Relaxed surfaces of Sb3Ni3Te (P3m1)

Miller indices refer to the conventional cell with roughly a = 3.9 Å, c = 10.2 Å. A slab's termination, or an adsorbate's site, needn't be the most stable one. Unless it was free, the lattice is the bulk crystal's, which may come from another functional.

A (0001) slab (3 Ni, 3 Sb and 1 Te atoms), relaxed in RPBE with the first 4 atoms held:
7
Lattice="3.8993 0 0 -1.9497 3.3769 0 0 0 22.1175" pbc="T T F"
Sb 0 2.251 5.859
Ni 0 0 7.205
Sb 1.95 1.126 8.436
Ni 0 0 9.823
Sb 0 2.251 11.173
Ni 0 0 12.47
Te 1.95 1.126 13.754

A (0001) slab (3 Ni, 3 Sb and 1 Te atoms), relaxed in RPBE with the first 4 atoms held:
7
Lattice="3.8993 0 0 -1.9497 3.3769 0 0 0 22.1175" pbc="T T F"
Te 1.95 1.126 5.882
Ni 0 0 7.165
Sb 0 2.251 8.481
Ni 0 0 9.795
Sb 1.95 1.126 11.25
Ni 0 0 12.446
Sb 0 2.251 13.796

A (0001) slab with C added as an adsorbate (1 C, 9 Ni, 9 Sb and 3 Te atoms), relaxed in RPBE with the first 12 atoms held:
22
Lattice="0 6.7538 0 -5.849 3.3769 0 0 0 22.1175" pbc="T T F"
Te -1.95 1.126 5.882
Te -3.899 4.503 5.882
Te 0 4.503 5.882
Ni 0 0 7.165
Ni -1.95 3.377 7.165
Ni -3.899 6.754 7.165
Sb -3.899 2.251 8.481
Sb 0 2.251 8.481
Sb -1.95 5.628 8.481
Ni 0 0 9.795
Ni -1.95 3.377 9.795
Ni -3.899 6.754 9.795
Sb -1.985 1.146 11.195
Sb -3.864 4.523 11.195
Sb 0 4.462 11.195
Ni 0 0 12.304
Ni -1.95 3.377 12.531
Ni -3.899 6.754 12.531
Sb 0 2.219 13.906
Sb -3.927 2.267 13.906
Sb -1.922 5.644 13.906
C 0 0 14.214

A (0001) slab with C added as an adsorbate (1 C, 9 Ni, 9 Sb and 3 Te atoms), relaxed in RPBE with the first 12 atoms held:
22
Lattice="0 6.7538 0 -5.849 3.3769 0 0 0 22.1175" pbc="T T F"
Te -1.95 1.126 5.882
Te -3.899 4.503 5.882
Te 0 4.503 5.882
Ni 0 0 7.165
Ni -1.95 3.377 7.165
Ni -3.899 6.754 7.165
Sb -3.899 2.251 8.481
Sb 0 2.251 8.481
Sb -1.95 5.628 8.481
Ni 0 0 9.795
Ni -1.95 3.377 9.795
Ni -3.899 6.754 9.795
Sb -5.809 7.883 11.008
Sb -2.003 1.172 11.212
Sb -3.916 4.448 11.331
Ni -1.712 3.468 12.419
Ni -0.151 6.656 12.426
Ni -3.973 6.777 12.42
C -0.953 4.891 13.449
Sb -0.012 2.175 13.845
Sb -4.702 8.622 14.119
Sb -2.168 6.457 14.221

A (0001) slab with CH3 added as an adsorbate (1 C, 3 H, 9 Ni, 9 Sb and 3 Te atoms), relaxed in RPBE with the first 12 atoms held:
25
Lattice="0 6.7538 0 -5.849 3.3769 0 0 0 22.1175" pbc="T T F"
Te -1.95 1.126 5.882
Te -3.899 4.503 5.882
Te 0 4.503 5.882
Ni 0 0 7.165
Ni -1.95 3.377 7.165
Ni -3.899 6.754 7.165
Sb -3.899 2.251 8.481
Sb 0 2.251 8.481
Sb -1.95 5.628 8.481
Ni 0 0 9.795
Ni -1.95 3.377 9.795
Ni -3.899 6.754 9.795
Sb -3.871 4.486 11.162
Sb 0 4.535 11.162
Sb -1.978 7.863 11.162
Ni -1.953 3.379 12.462
Ni -3.896 6.755 12.462
Ni -0.001 6.75 12.462
Sb 0 2.251 13.689
Sb -3.899 2.251 13.786
Sb -1.95 5.628 13.788
C 0 2.251 15.896
H -0.939 1.805 16.239
H -4.993 5.038 16.239
H -5.766 6.665 16.239

A (0001) slab with CH3 added as an adsorbate (1 C, 3 H, 9 Ni, 9 Sb and 3 Te atoms), relaxed in RPBE with the first 12 atoms held:
25
Lattice="0 6.7538 0 -5.849 3.3769 0 0 0 22.1175" pbc="T T F"
Sb -3.899 2.251 5.859
Sb 0 2.251 5.859
Sb -1.95 5.628 5.859
Ni 0 0 7.205
Ni -1.95 3.377 7.205
Ni -3.899 6.754 7.205
Sb -1.95 1.126 8.436
Sb -3.899 4.503 8.436
Sb 0 4.503 8.436
Ni 0 0 9.823
Ni -1.95 3.377 9.823
Ni -3.899 6.754 9.823
Sb 0 2.231 11.119
Sb -3.882 2.261 11.119
Sb -1.967 5.638 11.119
Ni 0 0.02 12.485
Ni -1.967 3.367 12.485
Ni -3.882 6.744 12.485
Te 0 4.503 13.667
Te -1.95 1.126 13.76
Te -3.899 4.503 13.759
C 0 4.503 15.878
H -0.99 4.172 16.204
H -5.067 7.187 16.204
H -5.64 8.902 16.204
